Relaxed crystal structures

ScAg (Pm-3m), relaxed in PBE:
{"group": "Pm-3m", "cell": {"a": 3.438}, "sites": [["Sc", "1a", 0, 0, 0], ["Ag", "1b", 0.5, 0.5, 0.5]]}

ScAu2Al (Fm-3m), relaxed in PBE:
{"group": "Fm-3m", "cell": {"a": 6.598}, "sites": [["Sc", "4a", 0, 0, 0], ["Al", "4b", 0.5, 0.5, 0.5], ["Au", "8c", 0.25, 0.25, 0.25]]}

ScPt2Sn (Fm-3m), relaxed in PBE:
{"group": "Fm-3m", "cell": {"a": 6.621}, "sites": [["Sc", "4a", 0, 0, 0], ["Sn", "4b", 0.5, 0.5, 0.5], ["Pt", "8c", 0.25, 0.25, 0.25]]}

ScPt2In (Fm-3m), relaxed in PBE:
{"group": "Fm-3m", "cell": {"a": 6.599}, "sites": [["Sc", "4a", 0, 0, 0], ["In", "4b", 0.5, 0.5, 0.5], ["Pt", "8c", 0.25, 0.25, 0.25]]}

ScPt (Pm-3m), relaxed in PBE:
{"group": "Pm-3m", "cell": {"a": 3.304}, "sites": [["Sc", "1a", 0, 0, 0], ["Pt", "1b", 0.5, 0.5, 0.5]]}

ScTiPt2 (Fm-3m), relaxed in PBE:
{"group": "Fm-3m", "cell": {"a": 6.481}, "sites": [["Sc", "4a", 0, 0, 0], ["Ti", "4b", 0.5, 0.5, 0.5], ["Pt", "8c", 0.25, 0.25, 0.25]]}

ScNi2 (Fd-3m), relaxed in PBE:
{"group": "Fd-3m", "origin": 2, "cell": {"a": 6.914}, "sites": [["Sc", "8a", 0.125, 0.125, 0.125], ["Ni", "16d", 0.5, 0.5, 0.5]]}

ScPd2Sn (Fm-3m), relaxed in PBE:
{"group": "Fm-3m", "cell": {"a": 6.59}, "sites": [["Sc", "4a", 0, 0, 0], ["Sn", "4b", 0.5, 0.5, 0.5], ["Pd", "8c", 0.25, 0.25, 0.25]]}

ScPtAuIn (F-43m), relaxed in PBE:
{"group": "F-43m", "cell": {"a": 6.698}, "sites": [["Sc", "4a", 0, 0, 0], ["In", "4b", 0.5, 0.5, 0.5], ["Pt", "4c", 0.25, 0.25, 0.25], ["Au", "4d", 0.75, 0.75, 0.75]]}

ScPt2Al (Fm-3m), relaxed in PBE:
{"group": "Fm-3m", "cell": {"a": 6.394}, "sites": [["Sc", "4a", 0, 0, 0], ["Al", "4b", 0.5, 0.5, 0.5], ["Pt", "8c", 0.25, 0.25, 0.25]]}

ScPt2Ga (Fm-3m), relaxed in PBE:
{"group": "Fm-3m", "cell": {"a": 6.414}, "sites": [["Sc", "4a", 0, 0, 0], ["Ga", "4b", 0.5, 0.5, 0.5], ["Pt", "8c", 0.25, 0.25, 0.25]]}

Sc2PdPt3Al2 (Pn-3m), relaxed in PBE:
{"group": "Pn-3m", "origin": 2, "cell": {"a": 6.388}, "sites": [["Sc", "4b", 0, 0, 0], ["Al", "4c", 0.5, 0.5, 0.5], ["Pd", "2a", 0.25, 0.25, 0.25], ["Pt", "6d", 0.25, 0.75, 0.75]]}

Sc2Pt4InAl (P4/mmm), relaxed in PBE:
{"group": "P4/mmm", "cell": {"a": 4.539, "c": 6.657}, "sites": [["Al", "1a", 0, 0, 0], ["In", "1d", 0.5, 0.5, 0.5], ["Sc", "1c", 0.5, 0.5, 0], ["Sc", "1b", 0, 0, 0.5], ["Pt", "4i", 0, 0.5, 0.2332]]}

ScPdPtGa (F-43m), relaxed in PBE:
{"group": "F-43m", "cell": {"a": 6.398}, "sites": [["Sc", "4a", 0, 0, 0], ["Ga", "4b", 0.5, 0.5, 0.5], ["Pt", "4c", 0.25, 0.25, 0.25], ["Pd", "4d", 0.75, 0.75, 0.75]]}

Sc3Pd2Pt4Ga3 (P-3m1), no spin, relaxed in PBE:
{"group": "P-3m1", "cell": {"a": 4.532, "c": 11.081}, "sites": [["Sc", "1a", 0, 0, 0], ["Sc", "2d", "1/3", "2/3", 0.3349], ["Ga", "1b", 0, 0, 0.5], ["Ga", "2d", "1/3", "2/3", 0.8346], ["Pd", "2c", 0, 0, 0.2502], ["Pt", "2d", "1/3", "2/3", 0.0866], ["Pt", "2d", "1/3", "2/3", 0.5884]]}

Sc5Pd2Pt8Al5 (I4/m), relaxed in PBE:
{"group": "I4/m", "cell": {"a": 10.155, "c": 6.333}, "sites": [["Sc", "2a", 0, 0, 0], ["Sc", "8h", 0.2002, 0.397, 0], ["Al", "2b", 0, 0, 0.5], ["Al", "8h", 0.2989, 0.1014, 0], ["Pd", "4d", 0, 0.5, 0.25], ["Pt", "16i", 0.0958, 0.2019, 0.2517]]}
